Relaxed structures from a DFT study of these cases:
- an N dangling bond (backed by two Si and one Al) near the interface of Si3N4 on the polar faces of Al0.25Ga0.75N
- an N dangling bond (backed by two Si and one Al) with Se in place of the N near the interface of Si3N4 on the polar faces of Al0.25Ga0.75N

They can include metastable forms and reference structures, such as a clean host or a free molecule. Learned potentials proposed many of the starting structures, and made any amorphous part.

A periodic cell (Al20Ga55H20N145SeSi50, charge +1, net moment 1 μB), relaxed in HSE06:
291
Lattice="11.4786 0 0 -0.4415 11.4701 0 -0.3003 -0.2072 23.7841" pbc="T T T"
H 7.291 10.328 0.024
N 10.199 1.202 0.48
N 0.041 6.633 0.533
N 9.174 4.408 0.68
N 6.994 1.984 0.802
N 3.834 2.716 0.833
N 0.751 3.524 0.839
N 6.088 5.029 0.759
N 2.127 8.905 0.845
N 10.567 9.686 0.825
N 4.307 11.08 0.778
N 8.307 7.377 0.917
N 5.246 8.047 0.913
N 1.639 0.421 0.963
N 3.101 5.811 0.964
N 7.472 10.426 1.011
Ga 8.745 2.502 1.245
Ga 10.142 7.862 1.326
Al 9.254 10.972 1.317
Ga 6.54 0.28 1.425
Ga 3.366 0.897 1.438
Al 0.408 1.682 1.358
Ga 5.689 3.196 1.393
Ga 10.953 4.876 1.392
Ga 7.834 5.578 1.434
Al 4.766 6.274 1.448
Ga 1.79 7.056 1.369
Al 0.842 10.193 1.422
Ga 2.58 4.098 1.453
Ga 6.989 8.635 1.542
Ga 3.903 9.332 1.498
N 9.234 10.945 3.233
N 0.362 1.766 3.273
N 8.798 2.524 3.252
N 10.969 4.855 3.305
N 10.108 7.849 3.287
N 0.867 10.084 3.33
N 6.532 0.214 3.374
N 3.5 0.964 3.386
N 5.666 3.331 3.353
N 2.579 4.062 3.401
N 7.831 5.555 3.359
N 4.832 6.339 3.371
N 1.738 7.123 3.368
N 3.903 9.331 3.424
N 6.953 8.621 3.451
Ga 1.69 0.456 3.905
Ga 10.103 1.251 3.935
Ga 7.004 2.025 3.917
Ga 9.208 4.297 3.942
Al 3.046 5.838 3.905
Ga 10.551 9.653 3.921
Ga 3.908 2.767 3.979
Ga 0.808 3.53 3.959
Al 6.095 5.066 3.964
Ga -0.028 6.616 3.982
Ga 8.338 7.348 3.965
Al 5.221 8.088 4.01
Al 2.144 8.863 3.993
Ga 7.461 10.443 3.957
Ga 4.35 11.152 4.031
N 3.006 5.855 5.837
N 1.7 0.476 5.883
N 10.107 1.239 5.89
N 6.999 1.977 5.893
N 3.903 2.768 5.925
N 0.783 3.556 5.918
N 9.262 4.314 5.894
N 6.117 5.056 5.851
N -0.024 6.569 5.934
N 8.347 7.37 5.903
N 5.2 8.143 5.894
N 2.172 8.866 5.9
N 10.542 9.661 5.875
N 7.435 10.467 5.91
N 4.377 11.145 5.991
Al 6.567 0.23 6.505
Ga 3.455 0.986 6.541
Ga 0.394 1.751 6.546
Ga 8.775 2.514 6.496
Ga 5.677 3.276 6.515
Ga 2.576 4.068 6.51
Al 10.992 4.815 6.513
Ga 7.883 5.57 6.484
Ga 4.78 6.328 6.495
Al 1.729 7.102 6.473
Ga 10.123 7.882 6.52
Ga 6.992 8.655 6.481
Al 3.902 9.378 6.516
Ga 0.835 10.163 6.527
Ga 9.222 10.928 6.527
N 6.57 0.24 8.413
N 8.777 2.52 8.442
N 11.004 4.804 8.412
N 7.839 5.568 8.424
N 1.735 7.103 8.366
N 6.968 8.639 8.427
N 3.933 9.352 8.425
N 3.426 1.031 8.516
N 0.43 1.714 8.527
N 5.641 3.306 8.481
N 2.621 4.03 8.48
N 4.835 6.326 8.457
N 10.12 7.92 8.466
N 0.847 10.215 8.505
N 9.224 10.928 8.483
Ga 9.212 4.329 9.012
Al 6.119 5.055 9.039
Ga -0.027 6.612 9.017
Ga 8.33 7.37 9.003
Al 5.252 8.092 8.984
Ga 4.34 11.186 8.984
Ga 10.1 1.248 9.09
Ga 7 2.033 9.054
Al 3.909 2.789 9.084
Ga 0.854 3.532 9.119
Ga 3.035 5.836 9.082
Ga 2.132 8.868 9.064
Ga 7.446 10.415 9.056
Al 1.724 0.468 9.153
Ga 10.565 9.701 9.17
N 9.21 4.33 10.94
N 6.138 5.034 10.937
N 0.002 6.651 10.945
N 8.359 7.394 10.915
N 5.24 8.102 10.872
N 4.32 11.136 10.941
N 10.083 1.3 11.041
N 7.058 2.025 11.028
N 3.918 2.796 11.006
N 2.983 5.867 11.039
N 2.161 8.832 11.036
N 7.447 10.418 11.035
N 1.718 0.462 11.114
N 0.833 3.508 11.121
N 10.56 9.759 11.193
Al 3.929 9.341 11.35
Ga 6.529 0.222 11.507
Al 8.808 2.596 11.545
Ga 10.98 4.876 11.515
Ga 3.511 1.003 11.601
Al 0.363 1.726 11.643
Ga 5.694 3.271 11.622
Ga 7.879 5.636 11.572
Ga 4.795 6.31 11.559
Ga 10.114 7.901 11.596
Ga 6.999 8.599 11.563
Al 1.686 7.091 11.678
Ga 9.151 11.027 11.729
Ga 2.603 4.089 11.78
Ga 0.919 10.109 11.875
H 0.231 1.507 13.218
H 3.981 1.188 13.34
N 6.229 0.164 13.392
N 8.944 2.93 13.359
N 10.788 5.161 13.447
N 8.091 5.765 13.495
N 5.041 6.094 13.459
N 10.027 7.796 13.49
N 7.068 8.26 13.458
N 1.368 7.083 13.555
N 5.56 3.16 13.719
N 2.943 4.274 13.659
Se 4.157 9.201 13.71
N 9.033 -0.021 13.823
N 1.336 9.755 13.838
H -0.027 4.492 13.867
Si 9.148 4.545 13.921
H 6.527 3.376 13.973
Si 8.458 7.397 14.019
Si -0.231 6.784 14.12
Si 5.656 7.517 14.107
Si 4.542 4.648 14.213
H 0.434 2.621 14.32
Si 5.375 1.361 14.38
Si 2.177 8.309 14.421
H 9.34 10.97 14.377
Si 8.864 1.705 14.52
Si 6.983 11.153 14.528
N 0.539 3.367 15.017
N 7.216 1.366 15.057
Si 2.162 3.886 15.124
Si 0.798 10.598 15.139
N 1.477 0.793 15.394
N 9.185 4.307 15.588
N 10.599 10.662 15.604
N 3.366 2.698 15.678
N 8.485 7.852 15.726
N 4.623 0.44 15.76
N 10.059 1.835 15.772
N 5.73 7.577 15.822
N 6.567 10.145 15.79
N 4.675 4.812 15.942
N -0.39 6.767 15.874
Si 10.594 3.455 16.032
N 2.725 7.976 16.076
Si -0.141 0.813 16.186
Si 2.983 1.15 16.155
H 9.009 5.1 16.189
N 1.93 5.218 16.261
Si 7.051 8.562 16.329
Si 4.349 7.892 16.75
Si 4.514 3.318 16.83
Si 9.816 7.572 16.773
N 1.251 10.01 16.76
Si 5.235 10.839 16.772
H 6.393 2.031 16.928
Si 0.482 5.728 17.021
Si 3.421 5.37 17.066
Si -0.39 10.206 17.205
N 4.213 9.543 17.348
N 11.05 4.196 17.474
Si 2.472 9.135 17.465
N 5.665 2.335 17.569
H 6.812 6.048 17.707
N 2.569 1.338 17.794
N 10.294 8.904 17.823
N -0.15 0.33 17.904
N 6.816 0.105 18.019
N 3.481 3.973 18.049
N 9.403 6.419 17.958
N 4.045 6.673 17.96
N 7.091 8.767 18.027
H 1.999 0.612 18.2
N 0.6 6.732 18.446
Si 7.929 5.987 18.664
Si 7.354 10.361 18.745
H 8.656 2.159 18.76
Si 2.667 2.708 18.806
Si 10.051 3.883 18.918
Si 5.87 1.268 19.013
N 9.637 2.207 19.004
N 8.351 4.424 19.21
Si 10.568 6.503 19.245
N 2.095 8.836 19.2
Si 10.348 0.684 19.316
N 8.963 10.671 19.37
Si 10.092 9.288 19.52
Si 6.499 8.119 19.586
Si 4.27 6.265 19.681
N 4.966 -0.09 19.81
N 1.307 3.016 19.84
Si 1.599 7.25 19.797
N 10.934 4.965 19.939
N 3.838 2.263 19.957
N 5.418 4.89 20.026
N 2.56 5.845 20.13
N 7.491 6.852 20.114
N 4.887 7.917 20.121
N 6.401 2.472 20.217
N 9.891 7.761 20.188
N 6.628 9.751 20.181
Si 7.098 4.048 20.301
N 2.13 0.308 20.368
Si 1.707 10.052 20.442
Si 1.126 4.646 20.478
N -0.038 9.882 20.462
Si 4.895 3.35 20.612
Si 3.764 0.71 20.661
Si 4.775 9.727 20.665
Si 1.123 1.587 20.923
N 10.986 0.921 21.024
H -0.391 10.696 20.979
Si 8.685 7.361 21.334
N 0.694 7.35 21.401
H 0.15 8.21 21.353
N 3.133 9.881 21.531
Si 7.256 10.085 21.779
N 8.369 0.27 22.032
N 7.341 4.314 22.036
N 0.772 4.82 22.188
N 9.541 6.018 22.218
N 8.192 8.734 22.181
H 7.564 0.818 22.35
N 4.064 0.934 22.334
N 4.502 3.632 22.262
N 5.524 10.139 22.264
Si 9.806 1.248 22.396
N 1.665 2.289 22.404
N 10.104 3.027 22.388
H 5.451 6.131 22.383
Si -0.171 6.229 22.498
Si 8.953 4.396 22.692
Si 5.755 4.744 22.789
Si 4.048 10.823 22.815
Si 3.418 2.405 22.899
Si 0.364 3.342 22.901
H 1.898 8.688 23.609
H 10.223 9.464 23.587
H 7.95 7.339 23.693
H 4.975 7.896 23.679

A periodic cell (Al20Ga55H20N145SeSi50), relaxed in HSE06:
291
Lattice="11.4786 0 0 -0.4415 11.4701 0 -0.3003 -0.2072 23.7841" pbc="T T T"
H 7.275 10.327 0.02
N 10.197 1.204 0.476
N 0.039 6.632 0.533
N 9.173 4.41 0.678
N 6.991 1.984 0.797
N 3.831 2.718 0.83
N 0.75 3.524 0.835
N 6.088 5.031 0.759
N 2.122 8.904 0.84
N 10.561 9.684 0.82
N 4.305 11.079 0.774
N 8.303 7.376 0.914
N 5.242 8.045 0.909
N 1.635 0.42 0.955
N 3.099 5.811 0.958
N 7.467 10.425 1.004
Ga 8.742 2.502 1.242
Ga 10.139 7.861 1.326
Al 9.249 10.972 1.311
Ga 6.536 0.28 1.422
Ga 3.362 0.897 1.431
Al 0.404 1.682 1.354
Ga 5.687 3.196 1.39
Ga 10.951 4.875 1.391
Ga 7.832 5.577 1.435
Al 4.763 6.272 1.447
Ga 1.787 7.055 1.369
Al 0.837 10.192 1.416
Ga 2.578 4.099 1.45
Ga 6.985 8.634 1.538
Ga 3.899 9.331 1.492
N 8.791 2.522 3.247
N 9.226 10.942 3.226
N 0.354 1.763 3.267
N 5.66 3.329 3.347
N 10.962 4.852 3.303
N 10.1 7.845 3.285
N 0.858 10.079 3.323
N 6.525 0.211 3.368
N 3.492 0.961 3.377
N 2.572 4.06 3.396
N 7.825 5.552 3.358
N 4.825 6.335 3.367
N 1.73 7.118 3.364
N 6.946 8.617 3.446
N 3.895 9.326 3.417
Ga 1.682 0.453 3.903
Ga 10.095 1.247 3.933
Ga 6.996 2.022 3.917
Ga 9.201 4.293 3.944
Al 3.039 5.835 3.908
Ga 10.542 9.651 3.921
Ga 3.901 2.764 3.977
Ga 0.801 3.527 3.959
Al 6.088 5.062 3.965
Ga -0.036 6.613 3.984
Ga 8.329 7.345 3.969
Al 5.214 8.084 4.008
Al 2.136 8.859 3.99
Ga 7.453 10.439 3.957
Ga 4.342 11.149 4.027
N 6.107 5.05 5.849
N 2.997 5.849 5.835
N 1.686 0.469 5.874
N 10.094 1.233 5.884
N 6.987 1.971 5.887
N 3.892 2.763 5.916
N 0.772 3.552 5.913
N 9.251 4.308 5.893
N -0.035 6.564 5.933
N 8.335 7.364 5.904
N 5.191 8.136 5.888
N 2.161 8.858 5.892
N 10.528 9.655 5.87
N 7.423 10.461 5.905
N 4.365 11.138 5.979
Al 6.554 0.224 6.506
Ga 3.442 0.979 6.538
Ga 0.38 1.746 6.546
Ga 8.762 2.507 6.502
Ga 5.666 3.268 6.522
Ga 2.566 4.061 6.514
Al 10.98 4.808 6.517
Ga 7.872 5.563 6.491
Ga 4.771 6.322 6.501
Al 1.719 7.096 6.477
Ga 10.111 7.878 6.526
Ga 6.979 8.651 6.489
Al 3.891 9.371 6.514
Ga 0.822 10.156 6.526
Ga 9.208 10.923 6.533
N 6.553 0.232 8.403
N 8.76 2.511 8.441
N 10.988 4.796 8.414
N 7.824 5.558 8.428
N 1.722 7.093 8.365
N 6.953 8.633 8.431
N 3.918 9.339 8.412
N 3.407 1.023 8.493
N 0.411 1.709 8.516
N 5.627 3.294 8.479
N 2.608 4.022 8.475
N 4.824 6.317 8.458
N 10.104 7.913 8.467
N 0.829 10.201 8.493
N 9.206 10.922 8.484
Ga 9.196 4.315 9.026
Al 6.103 5.041 9.048
Ga -0.041 6.605 9.021
Ga 8.313 7.362 9.011
Al 5.234 8.087 8.992
Ga 4.319 11.18 8.991
Al 1.708 0.458 9.148
Ga 10.084 1.242 9.101
Ga 6.984 2.015 9.071
Al 3.892 2.771 9.091
Ga 0.842 3.522 9.123
Ga 3.023 5.825 9.089
Ga 2.121 8.862 9.066
Ga 7.424 10.415 9.075
Ga 10.547 9.698 9.179
N 6.122 5.016 10.944
N -0.013 6.641 10.946
N 8.341 7.38 10.92
N 5.221 8.093 10.877
N 4.283 11.123 10.911
N 10.064 1.297 11.046
N 7.041 2.005 11.033
N 3.897 2.778 10.993
N 9.194 4.314 10.951
N 2.972 5.857 11.041
N 2.145 8.821 11.034
N 7.423 10.415 11.043
N 1.671 0.443 11.067
N 0.823 3.5 11.12
N 10.533 9.75 11.194
Al 3.912 9.346 11.359
Ga 10.969 4.864 11.518
Ga 6.469 0.197 11.562
Al 0.353 1.708 11.635
Al 8.783 2.579 11.575
Ga 5.666 3.237 11.615
Ga 7.861 5.621 11.585
Ga 4.783 6.3 11.57
Ga 10.097 7.893 11.596
Ga 6.983 8.597 11.568
Ga 3.46 0.972 11.677
Al 1.675 7.082 11.68
Ga 2.607 4.068 11.781
Ga 9.123 11.031 11.755
Ga 0.901 10.111 11.862
H 0.245 1.509 13.215
H 3.63 1.049 13.252
N 6.194 0.153 13.399
N 8.932 2.923 13.389
N 10.783 5.156 13.448
N 8.088 5.752 13.506
N 5.054 6.079 13.466
N 10.018 7.787 13.49
N 7.062 8.244 13.456
N 1.361 7.069 13.557
N 5.588 3.14 13.746
N 2.96 4.28 13.661
Se 4.143 9.196 13.719
N 9.044 0.005 13.822
N 1.323 9.739 13.834
H 6.559 3.416 13.933
H -0.025 4.493 13.865
Si 9.148 4.537 13.932
Si 8.449 7.388 14.02
Si -0.237 6.78 14.117
Si 5.647 7.516 14.108
Si 4.557 4.635 14.226
H 0.456 2.635 14.323
Si 2.181 8.298 14.413
H 9.335 10.987 14.386
Si 5.679 1.391 14.491
Si 6.982 11.207 14.5
Si 8.862 1.722 14.593
N 0.561 3.388 15.012
Si 2.179 3.903 15.127
Si 0.82 10.602 15.134
N 7.303 1.389 15.229
N 1.518 0.794 15.399
N 9.211 4.313 15.601
N 10.622 10.68 15.603
N 3.369 2.739 15.707
N 8.488 7.853 15.726
N 4.69 0.503 15.768
N 10.114 1.851 15.794
N 5.739 7.584 15.824
N 6.591 10.162 15.774
N -0.385 6.773 15.875
Si 10.628 3.468 16.036
N 4.696 4.829 15.957
Si 3.035 1.173 16.136
N 2.733 7.979 16.081
Si -0.096 0.824 16.191
H 9.031 5.104 16.202
N 1.943 5.236 16.267
Si 7.056 8.585 16.313
Si 4.36 7.908 16.746
Si 4.531 3.337 16.849
Si 9.818 7.578 16.769
N 1.261 10.009 16.758
Si 5.269 10.857 16.758
H 6.425 2.062 16.945
Si 0.495 5.744 17.021
Si 3.434 5.386 17.07
Si -0.377 10.21 17.198
N 4.226 9.564 17.337
N 11.07 4.213 17.482
Si 2.488 9.144 17.46
N 5.693 2.366 17.593
H 6.816 6.052 17.709
N 2.611 1.344 17.788
N 10.301 8.91 17.819
N -0.126 0.327 17.913
N 6.834 0.109 18.033
N 9.407 6.427 17.96
N 4.056 6.689 17.966
N 7.099 8.776 18.022
N 3.494 3.996 18.069
H 2.061 0.604 18.194
H 8.742 2.143 18.548
N 0.606 6.743 18.452
Si 7.934 5.993 18.663
Si 7.367 10.366 18.743
Si 2.676 2.718 18.799
Si 10.062 3.89 18.919
Si 5.899 1.274 19.011
N 9.648 2.21 19.002
N 8.358 4.429 19.21
Si 10.572 6.511 19.244
N 2.107 8.845 19.201
Si 10.363 0.689 19.309
N 8.976 10.675 19.373
Si 10.104 9.295 19.515
Si 6.505 8.127 19.577
Si 4.278 6.274 19.679
N 4.976 -0.074 19.816
N 1.304 3.024 19.83
Si 1.607 7.261 19.798
N 10.937 4.975 19.944
N 3.817 2.287 19.984
N 5.427 4.9 20.034
N 2.567 5.856 20.136
N 7.498 6.861 20.112
N 4.896 7.927 20.124
N 6.398 2.476 20.231
N 9.899 7.769 20.189
N 6.638 9.755 20.181
Si 7.105 4.047 20.299
N 2.139 0.315 20.367
Si 1.717 10.059 20.44
Si 1.132 4.653 20.474
N -0.028 9.886 20.466
Si 4.896 3.361 20.614
Si 3.772 0.727 20.66
Si 4.785 9.738 20.661
Si 1.131 1.596 20.913
N 10.992 0.933 21.02
H -0.381 10.702 20.979
Si 8.69 7.37 21.331
N 0.7 7.358 21.407
H 0.157 8.219 21.359
N 3.141 9.885 21.531
Si 7.263 10.09 21.776
N 8.375 0.275 22.028
N 7.346 4.319 22.036
N 0.776 4.825 22.187
N 9.544 6.024 22.218
N 8.2 8.74 22.184
H 7.568 0.825 22.337
N 4.068 0.939 22.336
N 4.507 3.642 22.268
N 5.532 10.147 22.264
Si 9.81 1.255 22.388
N 1.668 2.296 22.399
N 10.107 3.033 22.386
H 5.462 6.14 22.388
Si -0.168 6.234 22.495
Si 8.956 4.402 22.69
Si 5.761 4.75 22.788
Si 4.053 10.828 22.81
Si 3.421 2.412 22.895
Si 0.367 3.347 22.897
H 1.893 8.685 23.604
H 10.212 9.458 23.582
H 7.949 7.336 23.69
H 4.971 7.892 23.674
